Relaxed structures: P63/mmc Sr(0001) on Fm-3m Cu(100)

5 cells of Sr(0001) on 12 of Cu(100), with [1-100] along [001]; the film is strained by +0.2% and −3.6% in the plane and +0.3% along its normal. The learned potential PET-MAD placed the film on the substrate, for up to three pairs of terminations. DFT then relaxed up to 6 Å on each side of the interface, with the rest of the substrate held and the rest of the film rigid, and the same atoms of each slab alone.

The interface (Cu84Sr20), relaxed in r2SCAN+rVV10:
104
Lattice="5.0479 5.0479 0 -10.0957 5.0479 0 0 0 38.4" pbc="T T F"
Cu -2.524 2.523 7.361
Cu 0 2.523 7.361
Cu 2.524 2.523 7.361
Cu -7.572 5.047 7.361
Cu -5.048 5.047 7.361
Cu -2.524 5.047 7.361
Cu 0 5.047 7.361
Cu 2.524 5.047 7.361
Cu 5.048 5.047 7.361
Cu -5.048 7.57 7.361
Cu -2.524 7.57 7.361
Cu 0 7.57 7.361
Cu -1.263 1.261 9.079
Cu 1.261 1.261 9.079
Cu -6.311 3.784 9.079
Cu -3.787 3.785 9.079
Cu -1.263 3.784 9.079
Cu 1.261 3.784 9.079
Cu 3.785 3.785 9.079
Cu -6.311 6.308 9.079
Cu -3.787 6.308 9.079
Cu -1.263 6.308 9.079
Cu 1.261 6.308 9.079
Cu -3.787 8.832 9.079
Cu 0.001 0.001 10.857
Cu -5.047 2.525 10.857
Cu -2.523 2.525 10.857
Cu 0.001 2.525 10.857
Cu 2.525 2.525 10.857
Cu -7.571 5.049 10.857
Cu -5.047 5.049 10.857
Cu -2.523 5.049 10.857
Cu 0.001 5.049 10.857
Cu 2.525 5.049 10.857
Cu -5.047 7.573 10.857
Cu -2.523 7.573 10.857
Cu -1.262 1.262 12.611
Cu 1.262 1.262 12.611
Cu -6.31 3.786 12.611
Cu -3.786 3.786 12.611
Cu -1.262 3.786 12.611
Cu 1.262 3.786 12.611
Cu 3.786 3.786 12.611
Cu -6.31 6.31 12.611
Cu -3.786 6.31 12.611
Cu -1.262 6.31 12.611
Cu 1.262 6.31 12.611
Cu -3.786 8.834 12.611
Cu 0 0.001 14.396
Cu -5.047 2.525 14.389
Cu -2.525 2.526 14.395
Cu -0.011 2.513 14.389
Cu 2.524 2.525 14.395
Cu -7.583 5.038 14.389
Cu -2.524 5.047 14.389
Cu 0.002 5.046 14.395
Cu -5.049 5.05 14.394
Cu 2.536 5.059 14.389
Cu -5.037 7.583 14.389
Cu -2.522 7.57 14.395
Cu 1.264 3.783 16.106
Cu -6.313 6.313 16.108
Cu -1.254 6.301 16.149
Cu 1.225 1.227 16.169
Cu -1.268 1.269 16.214
Cu -6.327 3.77 16.169
Cu -3.795 3.795 16.156
Cu -1.282 3.766 16.169
Cu 3.824 3.823 16.168
Cu -3.768 6.327 16.168
Cu 1.284 6.331 16.169
Cu -3.778 8.827 16.209
Cu 2.524 2.527 17.746
Cu 0.031 5.019 17.805
Cu -5.081 5.082 17.817
Cu -2.48 7.532 17.945
Cu 0.033 2.548 17.972
Cu -2.565 2.567 17.961
Cu -10.091 5.045 18.023
Cu 2.499 5.015 17.969
Cu -7.55 5.079 17.97
Cu -2.523 5.05 17.963
Cu -5.079 7.548 17.969
Cu -0.002 7.568 17.961
Sr -1.47 1.445 20.493
Sr -4.476 4.45 20.491
Sr -0.542 5.565 20.493
Sr -7.557 7.528 20.503
Sr -3.557 8.579 20.491
Sr -2.21 3.795 24.108
Sr 1.822 4.809 24.097
Sr -9.279 5.819 24.114
Sr -5.241 6.823 24.098
Sr -1.206 7.84 24.106
Sr -1.464 1.545 27.651
Sr -4.493 4.574 27.651
Sr -0.455 5.584 27.651
Sr -7.522 7.603 27.651
Sr -3.483 8.612 27.651
Sr -2.188 3.857 31.106
Sr 1.85 4.867 31.106
Sr -9.255 5.876 31.106
Sr -5.217 6.886 31.106
Sr -1.179 7.896 31.106

The strained slab of P63/mmc Sr(0001) alone (Sr20), relaxed in r2SCAN+rVV10:
20
Lattice="5.0479 5.0479 0 -10.0957 5.0479 0 0 0 24" pbc="T T F"
Sr -1.536 1.482 6.781
Sr -4.564 4.515 6.783
Sr -0.524 5.522 6.774
Sr -7.592 7.541 6.787
Sr -3.555 8.552 6.775
Sr 0.738 0.738 10.238
Sr -2.29 3.771 10.238
Sr 1.745 4.782 10.239
Sr -5.32 6.799 10.24
Sr -1.281 7.806 10.232
Sr -1.455 1.505 13.771
Sr -4.483 4.534 13.771
Sr -0.445 5.543 13.771
Sr -7.512 7.562 13.771
Sr -3.474 8.572 13.771
Sr -2.179 3.817 17.226
Sr 1.859 4.826 17.226
Sr -9.246 5.836 17.226
Sr -5.208 6.846 17.226
Sr -1.17 7.855 17.226
